Relaxed structures: P-4m2 Ga2AsP(100) [zincblende (110)] on F-43m InSb(110)

4 cells of Ga2AsP(100) on 3 of InSb(110), with [010] along [1-1-2]; the film is strained by +2.2% and +1.7% in the plane and −0.8% along its normal. The learned potential PET-MAD placed the film on the substrate, for up to three pairs of terminations. DFT then relaxed up to 6 Å on each side of the interface, with the rest of the substrate held and the rest of the film rigid, and the same atoms of each slab alone.

The strained slab of P-4m2 Ga2AsP(100) [zincblende (110)] alone (24 As, 48 Ga and 24 P atoms), relaxed in r2SCAN+rVV10:
96
Lattice="4.6157 6.5275 0 -9.2313 6.5275 0 0 0 35.84" pbc="T T F"
P -1.706 5.071 7.058
P -6.32 8.336 7.058
P 0.601 8.335 7.058
P -4.013 11.601 7.057
Ga -1.942 2.787 7.592
Ga -6.556 6.051 7.591
Ga 0.367 6.052 7.592
Ga -4.247 9.317 7.591
As -0.412 1.716 9.12
As -5.029 4.979 9.12
As 1.895 4.979 9.12
Ga -2.706 5.785 9.091
As -2.721 8.243 9.12
Ga -7.32 9.049 9.092
Ga -0.398 9.049 9.091
Ga -5.013 12.313 9.091
Ga -1.638 2.58 11.078
P -1.591 4.995 11.071
Ga -6.253 5.844 11.078
Ga 0.669 5.844 11.078
P -6.206 8.259 11.071
P 0.717 8.26 11.071
Ga -3.945 9.109 11.078
P -3.899 11.524 11.071
As -0.423 1.724 13.01
As -5.039 4.988 13.01
As 1.885 4.988 13.01
Ga -2.708 5.792 13.008
As -2.731 8.252 13.01
Ga -7.324 9.056 13.008
Ga -0.4 9.056 13.008
Ga -5.016 12.319 13.008
P -1.584 4.977 14.949
P -6.2 8.241 14.949
P 0.724 8.241 14.949
P -3.892 11.504 14.949
Ga -1.637 2.561 14.951
Ga -6.253 5.825 14.951
Ga 0.67 5.825 14.951
Ga -3.945 9.088 14.951
As -0.423 1.724 16.892
As -5.039 4.988 16.892
As 1.885 4.988 16.892
Ga -2.708 5.792 16.891
As -2.731 8.252 16.892
Ga -7.324 9.056 16.891
Ga -0.4 9.056 16.891
Ga -5.016 12.319 16.891
Ga -1.637 2.561 18.833
P -1.584 4.977 18.831
Ga -6.253 5.825 18.833
Ga 0.67 5.825 18.833
P -6.2 8.241 18.831
P 0.724 8.241 18.831
Ga -3.945 9.088 18.833
P -3.892 11.504 18.831
As -0.423 1.724 20.774
As -5.039 4.988 20.774
As 1.885 4.988 20.774
Ga -2.708 5.792 20.773
As -2.731 8.252 20.774
Ga -7.324 9.056 20.773
Ga -0.4 9.056 20.773
Ga -5.016 12.319 20.773
Ga -1.637 2.561 22.715
P -1.584 4.977 22.714
Ga -6.253 5.825 22.715
Ga 0.67 5.825 22.715
P -6.2 8.241 22.714
P 0.724 8.241 22.714
Ga -3.945 9.088 22.715
P -3.892 11.504 22.714
Ga -2.731 5.787 24.631
Ga -7.346 9.051 24.631
Ga -0.423 9.051 24.631
Ga -5.039 12.314 24.631
As -0.456 1.731 24.68
As -5.072 4.995 24.68
As 1.852 4.995 24.68
As -2.764 8.258 24.68
P -1.583 4.978 26.573
P -6.198 8.242 26.573
P 0.725 8.242 26.573
P -3.89 11.505 26.573
Ga -1.636 2.567 26.694
Ga -6.252 5.83 26.694
Ga 0.672 5.83 26.694
Ga -3.944 9.094 26.694
Ga 1.559 2.761 28.068
Ga -3.057 6.025 28.068
Ga 3.866 6.025 28.068
Ga -0.749 9.289 28.068
As -0.555 1.808 28.783
As -5.17 5.072 28.783
As 1.753 5.072 28.783
As -2.862 8.336 28.783

The interface (24 As, 48 Ga, 30 In, 24 P and 30 Sb atoms), relaxed in r2SCAN+rVV10:
156
Lattice="4.6157 6.5275 0 -9.2313 6.5275 0 0 0 60.48" pbc="T T F"
Sb -4.616 5.098 7.861
Sb 0 5.098 7.861
Sb -4.616 11.625 7.861
In -2.311 3.734 8.679
In 2.305 3.734 8.679
In -2.311 10.262 8.679
In -4.609 6.472 10.362
In 0.006 6.472 10.362
In -4.609 13 10.362
Sb -6.917 8.11 10.457
Sb -2.302 8.11 10.457
Sb 2.314 8.11 10.457
In -2.308 3.264 12.731
In 2.308 3.264 12.731
Sb -4.616 4.896 12.731
Sb 0 4.896 12.731
In -2.308 9.791 12.731
Sb -4.616 11.423 12.731
In 0 0 15.039
Sb -2.308 1.632 15.039
In -4.616 6.527 15.039
In 0 6.527 15.039
Sb -6.924 8.159 15.039
Sb -2.308 8.159 15.039
In -2.308 3.264 17.347
In 2.308 3.264 17.347
Sb -4.616 4.896 17.347
Sb 0 4.896 17.347
In -2.308 9.791 17.347
Sb -4.616 11.423 17.347
In 0 0 19.654
Sb -2.308 1.632 19.654
In -4.616 6.527 19.654
In 0 6.527 19.654
Sb -6.924 8.159 19.654
Sb -2.308 8.159 19.654
In -2.308 3.264 21.962
In 2.308 3.264 21.962
Sb -4.616 4.896 21.962
Sb 0 4.896 21.962
In -2.308 9.791 21.962
Sb -4.616 11.423 21.962
In 0 0 24.27
Sb -2.308 1.632 24.27
In -4.616 6.527 24.27
In 0 6.527 24.27
Sb -6.924 8.159 24.27
Sb -2.308 8.159 24.27
In -2.415 3.448 26.493
Sb 0.006 4.86 26.481
In -2.159 9.798 26.542
Sb -4.602 11.227 26.474
In 2.233 3.205 26.562
Sb -4.664 5.123 26.724
Sb -2.147 1.567 28.585
In 0.24 6.388 28.793
Sb -1.967 8.08 28.781
In -4.74 7.166 28.877
Sb -7.376 8.152 28.858
In -4.697 12.556 28.909
As -6.267 5.181 30.95
As -1.51 1.884 31.144
Ga 0.845 2.727 31.103
As 0.852 5.182 31.076
Ga 3.233 5.902 31.214
Ga -1.808 9.249 31.204
As -4.146 8.494 31.309
Ga -4.233 6.138 31.832
Ga -2.861 2.753 33.018
Ga -7.382 6.006 33.033
Ga -0.406 6.031 33.02
P -0.474 8.422 33.02
P -7.444 8.422 33.138
P -2.66 5.131 33.164
P -5.013 11.675 33.2
Ga -5.25 9.302 33.258
As -1.644 1.907 35.003
As -6.195 5.166 35.02
As 0.718 5.163 35.024
Ga -1.55 9.225 35.019
Ga 0.68 2.695 35.061
Ga -3.868 5.967 35.087
Ga 3.044 5.983 35.069
As -3.887 8.425 35.078
Ga -2.802 2.744 36.989
P -2.749 5.16 36.988
Ga -7.418 6.008 36.989
Ga -0.495 6.008 36.989
P -7.365 8.424 36.988
P -0.441 8.424 36.988
Ga -5.11 9.272 36.989
P -5.057 11.688 36.988
As -1.588 1.908 38.93
Ga 0.742 2.712 38.929
As -6.204 5.171 38.93
As 0.72 5.172 38.93
Ga -3.873 5.975 38.929
Ga 3.05 5.975 38.929
As -3.896 8.435 38.93
Ga -1.565 9.239 38.929
Ga -2.802 2.744 40.871
P -2.749 5.16 40.87
Ga -7.418 6.008 40.871
Ga -0.495 6.008 40.871
P -7.365 8.424 40.87
P -0.441 8.424 40.87
Ga -5.11 9.272 40.871
P -5.057 11.688 40.87
As -1.588 1.908 42.812
Ga 0.742 2.712 42.811
As -6.204 5.171 42.812
As 0.72 5.172 42.812
Ga -3.873 5.975 42.811
Ga 3.05 5.975 42.811
As -3.896 8.435 42.812
Ga -1.565 9.239 42.811
Ga -2.802 2.744 44.753
P -2.749 5.16 44.752
Ga -7.418 6.008 44.753
Ga -0.495 6.008 44.753
P -7.365 8.424 44.752
P -0.441 8.424 44.752
Ga -5.11 9.272 44.753
P -5.057 11.688 44.752
As -1.588 1.908 46.694
Ga 0.742 2.712 46.693
As -6.204 5.171 46.694
As 0.72 5.172 46.694
Ga -3.873 5.975 46.693
Ga 3.05 5.975 46.693
As -3.896 8.435 46.694
Ga -1.565 9.239 46.693
Ga -2.804 2.764 48.626
P -2.758 5.181 48.632
Ga -7.42 6.028 48.626
Ga -0.496 6.028 48.626
P -7.374 8.445 48.632
P -0.45 8.445 48.632
Ga -5.112 9.291 48.626
P -5.066 11.708 48.632
As -1.58 1.9 50.586
Ga 0.743 2.705 50.611
As -6.196 5.164 50.586
As 0.728 5.164 50.586
Ga -3.873 5.968 50.611
Ga 3.051 5.968 50.611
As -3.888 8.428 50.586
Ga -1.565 9.232 50.611
Ga -3.099 2.981 52.114
Ga -7.715 6.244 52.114
Ga -0.792 6.244 52.114
Ga -5.407 9.508 52.114
P -2.865 5.262 52.643
P -7.481 8.526 52.643
P -0.558 8.526 52.643
P -5.173 11.79 52.643

The strained slab of P-4m2 Ga2AsP(100) [zincblende (110)] alone (24 As, 48 Ga and 24 P atoms), relaxed in r2SCAN+rVV10:
96
Lattice="4.6157 6.5275 0 -9.2313 6.5275 0 0 0 35.84" pbc="T T F"
As -1.728 1.992 7.059
As -6.344 5.255 7.061
As 0.58 5.256 7.059
As -4.036 8.518 7.058
Ga 0.385 2.944 7.777
Ga -4.23 6.208 7.777
Ga 2.693 6.209 7.777
Ga -1.922 9.471 7.778
Ga -2.8 2.758 9.149
Ga -7.417 6.022 9.149
Ga -0.493 6.022 9.148
Ga -5.108 9.285 9.148
P -2.747 5.168 9.272
P -7.363 8.431 9.271
P -0.439 8.432 9.272
P -5.056 11.695 9.271
As -1.617 1.922 11.163
Ga 0.722 2.717 11.211
As -6.235 5.187 11.162
As 0.689 5.186 11.162
Ga -3.894 5.98 11.211
Ga 3.03 5.98 11.211
As -3.926 8.45 11.163
Ga -1.586 9.245 11.212
Ga -2.803 2.752 13.128
P -2.749 5.168 13.126
Ga -7.418 6.016 13.128
Ga -0.495 6.016 13.128
P -7.365 8.431 13.126
P -0.441 8.432 13.126
Ga -5.111 9.279 13.128
P -5.057 11.695 13.126
As -1.589 1.915 15.069
Ga 0.742 2.719 15.068
As -6.204 5.179 15.069
As 0.719 5.179 15.069
Ga -3.873 5.983 15.068
Ga 3.05 5.983 15.068
As -3.896 8.443 15.069
Ga -1.566 9.246 15.068
Ga -2.803 2.752 17.01
P -2.749 5.168 17.008
Ga -7.418 6.016 17.01
Ga -0.495 6.016 17.01
P -7.365 8.431 17.008
P -0.441 8.432 17.008
Ga -5.111 9.279 17.01
P -5.057 11.695 17.008
Ga 0.742 2.719 18.95
Ga -3.873 5.983 18.95
Ga 3.05 5.983 18.95
Ga -1.566 9.246 18.95
As -1.589 1.915 18.951
As -6.204 5.179 18.951
As 0.719 5.179 18.951
As -3.896 8.443 18.951
Ga -2.803 2.752 20.892
P -2.749 5.168 20.89
Ga -7.418 6.016 20.892
Ga -0.495 6.016 20.892
P -7.365 8.431 20.89
P -0.441 8.432 20.89
Ga -5.111 9.279 20.892
P -5.057 11.695 20.89
As -1.589 1.915 22.833
Ga 0.742 2.719 22.832
As -6.204 5.179 22.833
As 0.719 5.179 22.833
Ga -3.873 5.983 22.832
Ga 3.05 5.983 22.832
As -3.896 8.443 22.833
Ga -1.566 9.246 22.832
Ga -2.804 2.771 24.765
P -2.758 5.188 24.771
Ga -7.42 6.035 24.765
Ga -0.496 6.035 24.765
P -7.374 8.452 24.771
P -0.451 8.452 24.771
Ga -5.112 9.299 24.765
P -5.066 11.716 24.771
As -1.58 1.908 26.725
As -6.196 5.171 26.725
As 0.728 5.172 26.725
As -3.888 8.435 26.725
Ga 0.742 2.712 26.75
Ga -3.873 5.976 26.75
Ga 3.05 5.976 26.75
Ga -1.565 9.24 26.75
Ga -3.1 2.988 28.253
Ga -7.715 6.252 28.253
Ga -0.792 6.252 28.253
Ga -5.408 9.516 28.253
P -2.866 5.269 28.782
P -7.481 8.533 28.782
P -0.558 8.533 28.782
P -5.174 11.797 28.782
